Relaxed structures: Pm-3n Nb3Te(111) on Pmn21 TaIrTe4(001)

2 cells of Nb3Te(111) on 2 of TaIrTe4(001), with [10-1] along [100]; the film is strained by +2.8% and −2.6% in the plane and +0.2% along its normal. The learned potential PET-MAD placed the film on the substrate, for up to three pairs of terminations. DFT then relaxed up to 6 Å on each side of the interface, with the rest of the substrate held and the rest of the film rigid, and the same atoms of each slab alone.

The interface (8 Ir, 48 Nb, 8 Ta and 48 Te atoms), relaxed in r2SCAN+rVV10:
112
Lattice="7.6343 0 0 0 12.5387 0 0 0 38.4" pbc="T T F"
Te 1.91 2.228 7.511
Te 5.727 2.228 7.511
Te 1.907 8.669 7.528
Te 5.724 8.669 7.528
Te 0.002 5.413 7.97
Te 3.819 5.413 7.97
Te 0.001 11.709 8.092
Te 3.818 11.709 8.092
Ir 3.815 9.336 9.348
Ir 7.632 9.336 9.348
Ta 0.003 2.85 9.396
Ta 3.82 2.85 9.396
Ir 1.91 0.409 9.497
Ir 5.727 0.409 9.497
Ta 1.914 6.895 9.498
Ta 5.731 6.895 9.498
Te 1.906 10.568 10.718
Te 5.723 10.568 10.718
Te 1.91 4.335 10.901
Te 5.727 4.335 10.901
Te 0.002 1.037 11.325
Te 3.819 1.037 11.325
Te 0.005 7.537 11.375
Te 3.822 7.537 11.375
Te 3.874 3.679 14.113
Te 3.848 10.247 14.112
Te 0.063 3.768 14.191
Te 7.577 10.082 14.351
Te 1.944 7.116 14.621
Te 1.964 0.615 14.723
Te 5.766 0.652 14.74
Te 5.747 6.866 14.796
Ir 1.951 3.01 15.874
Ir 5.785 3.112 15.948
Ta 3.59 5.465 16.074
Ta 5.461 9.406 16.131
Ta 2.086 9.679 16.131
Ir 0.061 12.012 16.146
Ta 0.372 5.48 16.245
Ir 3.876 11.962 16.158
Te 0.038 1.854 17.309
Te 3.93 1.838 17.361
Te 0.044 8.119 17.367
Te 3.59 7.922 17.68
Te 5.708 5.09 17.863
Te 6.03 11.139 18.143
Te 1.884 11.675 18.098
Te 2.208 4.756 18.275
Nb 1.816 1.938 19.542
Nb 5.723 8.382 19.48
Nb 0.275 6.403 19.606
Nb 4.374 0.218 19.688
Nb 1.026 9.467 19.697
Nb 4.771 3.201 19.779
Te 7.459 3.768 20.509
Te 3.681 10.101 20.497
Nb 5.481 6.011 21.034
Nb 2.578 7.432 20.992
Nb 6.602 10.642 21.033
Nb 1.661 12.265 21.026
Nb 6.4 1.158 21.105
Nb 2.713 4.357 21.055
Te 7.427 8.035 21.901
Te 3.581 1.749 21.953
Nb 0.755 2.223 22.64
Nb 5.485 3.863 22.617
Nb 0.775 5.415 22.634
Nb 4.568 8.485 22.591
Nb 1.703 10.129 22.617
Nb 4.614 11.665 22.641
Te 3.608 5.918 23.341
Te 7.441 12.175 23.371
Nb 2.661 0.148 24.143
Nb 5.519 1.731 24.149
Nb 6.462 6.433 24.128
Nb 1.694 7.996 24.127
Nb 6.469 9.565 24.146
Nb 2.64 3.312 24.175
Te 7.43 3.826 24.9
Te 3.613 10.095 24.9
Nb 4.593 4.325 25.636
Nb 0.775 10.594 25.636
Nb 0.765 1.211 25.655
Nb 1.697 5.901 25.651
Nb 4.582 7.481 25.655
Nb 5.514 12.17 25.651
Te 3.608 1.716 26.421
Te 7.426 7.985 26.421
Nb 6.488 2.248 27.199
Nb 1.675 3.804 27.201
Nb 6.457 5.355 27.221
Nb 2.671 8.518 27.199
Nb 5.492 10.073 27.201
Nb 2.64 11.625 27.221
Te 3.604 5.877 27.771
Te 7.421 12.146 27.771
Nb 4.68 0.155 28.662
Nb 1.657 1.621 28.678
Nb 4.526 3.339 28.676
Nb 0.863 6.424 28.662
Nb 5.474 7.89 28.678
Nb 0.709 9.608 28.676
Te 7.433 3.796 29.579
Te 3.616 10.066 29.579
Nb 2.64 4.467 30.036
Nb 6.457 10.736 30.036
Nb 6.611 1.055 30.062
Nb 5.325 5.786 30.052
Nb 2.793 7.324 30.062
Nb 1.508 12.056 30.052
Te 3.594 1.678 30.962
Te 7.412 7.947 30.962

The slab of Pmn21 TaIrTe4(001) alone (8 Ir, 8 Ta and 32 Te atoms), relaxed in r2SCAN+rVV10:
48
Lattice="7.6343 0 0 0 12.5387 0 0 0 24" pbc="T T F"
Te 1.91 2.228 6.761
Te 5.727 2.228 6.761
Te 1.907 8.669 6.777
Te 5.724 8.669 6.777
Te 0.002 5.413 7.219
Te 3.819 5.413 7.219
Te 0.001 11.709 7.341
Te 3.818 11.709 7.341
Ta 0.003 2.85 8.646
Ta 3.82 2.85 8.646
Ir 3.815 9.336 8.598
Ir 7.632 9.336 8.598
Ir 1.91 0.409 8.746
Ir 5.727 0.409 8.746
Ta 1.914 6.895 8.747
Ta 5.731 6.895 8.747
Te 1.906 10.568 9.967
Te 5.723 10.568 9.967
Te 1.91 4.335 10.151
Te 5.727 4.335 10.151
Te 0.002 1.037 10.575
Te 3.819 1.037 10.575
Te 0.005 7.537 10.624
Te 3.822 7.537 10.624
Te -0.001 10.315 13.39
Te 3.817 10.315 13.39
Te 0 3.82 13.52
Te 3.817 3.82 13.52
Te 1.909 7.056 13.932
Te 5.726 7.056 13.932
Te 1.908 0.808 14.06
Te 5.725 0.808 14.06
Ir 1.909 3.174 15.342
Ir 5.726 3.174 15.342
Ta 1.908 9.642 15.267
Ta 5.725 9.642 15.267
Ir 0 12.094 15.419
Ir 3.817 12.094 15.419
Ta 0 5.601 15.474
Ta 3.817 5.601 15.474
Te 0 1.921 16.713
Te 3.817 1.921 16.713
Te -0.001 8.186 16.833
Te 3.817 8.186 16.833
Te 1.909 11.418 17.224
Te 5.726 11.418 17.224
Te 1.909 4.952 17.366
Te 5.726 4.952 17.366

The strained slab of Pm-3n Nb3Te(111) alone (48 Nb and 16 Te atoms), relaxed in r2SCAN+rVV10:
64
Lattice="7.6343 0 0 0 12.5387 0 0 0 25.6" pbc="T T F"
Nb 4.306 0.283 7.173
Nb 2.012 1.938 7.159
Nb 4.703 3.042 7.204
Nb 0.489 6.553 7.174
Nb 5.829 8.208 7.16
Nb 0.886 9.311 7.204
Te 7.48 3.79 7.645
Te 3.662 10.06 7.645
Nb 6.399 1.125 8.542
Nb 2.762 4.295 8.535
Nb 5.547 5.989 8.527
Nb 2.582 7.394 8.542
Nb 6.579 10.564 8.535
Nb 1.73 12.259 8.527
Te 3.639 1.728 9.474
Te 7.456 7.997 9.474
Nb 0.775 2.233 10.009
Nb 5.57 3.815 10.016
Nb 0.795 5.34 10.03
Nb 4.592 8.503 10.008
Nb 1.753 10.084 10.016
Nb 4.612 11.61 10.03
Te 3.651 5.89 10.802
Te 7.468 12.159 10.802
Nb 2.68 0.117 11.587
Nb 5.556 1.704 11.603
Nb 2.656 3.276 11.618
Nb 6.497 6.386 11.587
Nb 1.738 7.973 11.603
Nb 6.473 9.546 11.618
Te 7.461 3.792 12.344
Te 3.644 10.062 12.344
Nb 0.796 1.178 13.1
Nb 4.623 4.291 13.08
Nb 1.728 5.867 13.096
Nb 4.613 7.447 13.1
Nb 0.806 10.561 13.08
Nb 5.545 12.137 13.096
Te 3.639 1.683 13.865
Te 7.456 7.952 13.865
Nb 6.519 2.215 14.643
Nb 1.706 3.77 14.646
Nb 2.702 8.484 14.643
Nb 5.523 10.04 14.646
Nb 6.488 5.322 14.665
Nb 2.671 11.592 14.665
Te 3.635 5.844 15.216
Te 7.452 12.113 15.216
Nb 4.711 0.122 16.106
Nb 1.688 1.588 16.122
Nb 4.557 3.305 16.12
Nb 0.894 6.391 16.106
Nb 5.505 7.857 16.122
Nb 0.739 9.575 16.12
Te 7.464 3.763 17.023
Te 3.647 10.033 17.023
Nb 6.641 1.021 17.507
Nb 2.671 4.434 17.481
Nb 5.355 5.753 17.496
Nb 2.824 7.291 17.507
Nb 6.488 10.703 17.481
Nb 1.538 12.022 17.496
Te 3.625 1.645 18.406
Te 7.442 7.914 18.406

The interface (8 Ir, 48 Nb, 8 Ta and 48 Te atoms), relaxed in r2SCAN+rVV10:
112
Lattice="7.6343 0 0 0 12.5387 0 0 0 38.4" pbc="T T F"
Te 1.91 2.228 7.366
Te 5.727 2.228 7.366
Te 1.907 8.669 7.382
Te 5.724 8.669 7.382
Te 0.002 5.413 7.824
Te 3.819 5.413 7.824
Te 0.001 11.709 7.946
Te 3.818 11.709 7.946
Ir 3.815 9.336 9.203
Ir 7.632 9.336 9.203
Ta 0.003 2.85 9.251
Ta 3.82 2.85 9.251
Ir 1.91 0.409 9.351
Ir 5.727 0.409 9.351
Ta 1.914 6.895 9.352
Ta 5.731 6.895 9.352
Te 1.906 10.568 10.572
Te 5.723 10.568 10.572
Te 1.91 4.335 10.755
Te 5.727 4.335 10.755
Te 0.002 1.037 11.18
Te 3.819 1.037 11.18
Te 0.005 7.537 11.229
Te 3.822 7.537 11.229
Te 0.025 10.147 13.977
Te 3.827 3.63 14.12
Te 3.822 10.225 14.05
Te 0.01 3.673 14.167
Te 1.868 6.899 14.597
Te 5.786 6.923 14.59
Te 1.943 0.612 14.74
Te 5.705 0.604 14.735
Ta 1.865 9.51 15.901
Ta 5.786 9.53 15.878
Ir 1.94 3.015 15.975
Ir 5.716 3.016 15.963
Ta 3.848 5.418 16.058
Ir 0.012 11.854 16.054
Ta 7.597 5.434 16.154
Ir 3.813 11.919 16.154
Te 0.007 1.734 17.142
Te 3.845 7.989 17.11
Te 3.853 1.79 17.469
Te 0.035 8.037 17.57
Te 1.933 4.822 17.997
Te 1.848 11.182 17.995
Te 5.734 11.204 17.968
Te 5.688 4.87 18.074
Te 0.048 1.838 20.201
Te 3.898 8.112 20.152
Nb 4.427 2.534 20.633
Nb 0.593 8.845 20.568
Nb 5.919 10.319 20.718
Nb 2.095 4.017 20.764
Nb 4.93 5.28 20.833
Nb 1.13 11.571 20.785
Te 0.051 6.04 21.343
Te 3.88 12.294 21.381
Nb 6.724 0.149 22.243
Nb 2.898 6.427 22.202
Nb 5.779 8.128 22.237
Nb 2.74 9.611 22.233
Nb 1.966 1.853 22.262
Nb 6.558 3.345 22.271
Te 3.824 3.901 23.088
Te 0.01 10.164 23.064
Nb 4.793 1.251 23.716
Nb 0.955 4.403 23.701
Nb 5.786 5.98 23.718
Nb 0.978 7.526 23.705
Nb 4.769 10.658 23.703
Nb 1.963 12.248 23.73
Te 0.013 1.786 24.483
Te 3.833 8.048 24.466
Nb 6.684 8.564 25.249
Nb 2.862 2.292 25.255
Nb 5.729 3.877 25.283
Nb 2.849 5.449 25.276
Nb 1.911 10.138 25.273
Nb 6.671 11.711 25.272
Te 0.012 5.964 26.022
Te 3.829 12.233 26.022
Nb 0.999 0.19 26.75
Nb 5.725 1.768 26.77
Nb 0.982 3.356 26.772
Nb 4.816 6.459 26.75
Nb 1.908 8.037 26.77
Nb 4.799 9.625 26.772
Te 3.824 3.852 27.535
Te 0.007 10.121 27.535
Nb 6.694 4.387 28.327
Nb 1.895 5.937 28.329
Nb 2.877 10.656 28.327
Nb 5.712 12.206 28.329
Nb 2.867 1.228 28.354
Nb 6.684 7.497 28.354
Te 0.008 1.741 28.862
Te 3.825 8.01 28.862
Nb 4.91 2.311 29.782
Nb 1.887 3.738 29.786
Nb 4.71 5.467 29.796
Nb 1.093 8.581 29.782
Nb 5.704 10.007 29.786
Nb 0.892 11.737 29.796
Te 0.02 5.939 30.726
Te 3.837 12.209 30.726
Nb 1.69 1.605 31.143
Nb 5.507 7.875 31.143
Nb 6.657 0.397 31.152
Nb 6.904 3.178 31.158
Nb 2.839 6.667 31.152
Nb 3.087 9.447 31.158

The strained slab of Pm-3n Nb3Te(111) alone (48 Nb and 16 Te atoms), relaxed in r2SCAN+rVV10:
64
Lattice="7.6343 0 0 0 12.5387 0 0 0 25.6" pbc="T T F"
Te 0.129 1.761 7.197
Te 3.946 8.03 7.197
Nb 4.628 2.387 8.087
Nb 2.214 3.942 8.072
Nb 4.926 5.233 8.138
Nb 0.811 8.656 8.087
Nb 6.031 10.212 8.072
Nb 1.108 11.502 8.138
Te 0.111 5.899 8.567
Te 3.928 12.168 8.567
Nb 6.798 0.095 9.46
Nb 2.023 1.798 9.459
Nb 6.645 3.269 9.456
Nb 2.981 6.364 9.46
Nb 5.84 8.067 9.459
Nb 2.828 9.539 9.457
Te 3.897 3.829 10.367
Te 0.08 10.098 10.367
Nb 4.854 1.177 10.948
Nb 1.033 4.332 10.931
Nb 1.037 7.447 10.948
Nb 4.85 10.601 10.931
Nb 5.828 5.914 10.95
Nb 2.011 12.184 10.95
Te 0.079 1.72 11.705
Te 3.896 7.989 11.705
Nb 2.927 2.223 12.504
Nb 5.803 3.802 12.527
Nb 2.919 5.378 12.53
Nb 6.744 8.492 12.504
Nb 1.986 10.071 12.527
Nb 6.736 11.647 12.53
Te 0.079 5.894 13.266
Te 3.896 12.164 13.266
Nb 1.065 0.12 13.994
Nb 5.791 1.698 14.014
Nb 1.048 3.286 14.016
Nb 4.882 6.389 13.994
Nb 1.974 7.968 14.014
Nb 4.865 9.556 14.016
Te 3.89 3.782 14.78
Te 0.073 10.052 14.78
Nb 2.933 1.158 15.598
Nb 6.76 4.317 15.572
Nb 1.961 5.867 15.573
Nb 6.75 7.428 15.598
Nb 2.943 10.587 15.572
Nb 5.778 12.137 15.573
Te 0.074 1.672 16.107
Te 3.891 7.941 16.107
Nb 4.976 2.242 17.027
Nb 1.953 3.669 17.03
Nb 4.776 5.398 17.04
Nb 1.159 8.511 17.027
Nb 5.77 9.938 17.03
Nb 0.959 11.667 17.04
Te 0.086 5.87 17.971
Te 3.904 12.139 17.971
Nb 6.723 0.328 18.397
Nb 1.756 1.536 18.387
Nb 6.971 3.108 18.402
Nb 2.906 6.597 18.397
Nb 5.574 7.805 18.387
Nb 3.154 9.378 18.402
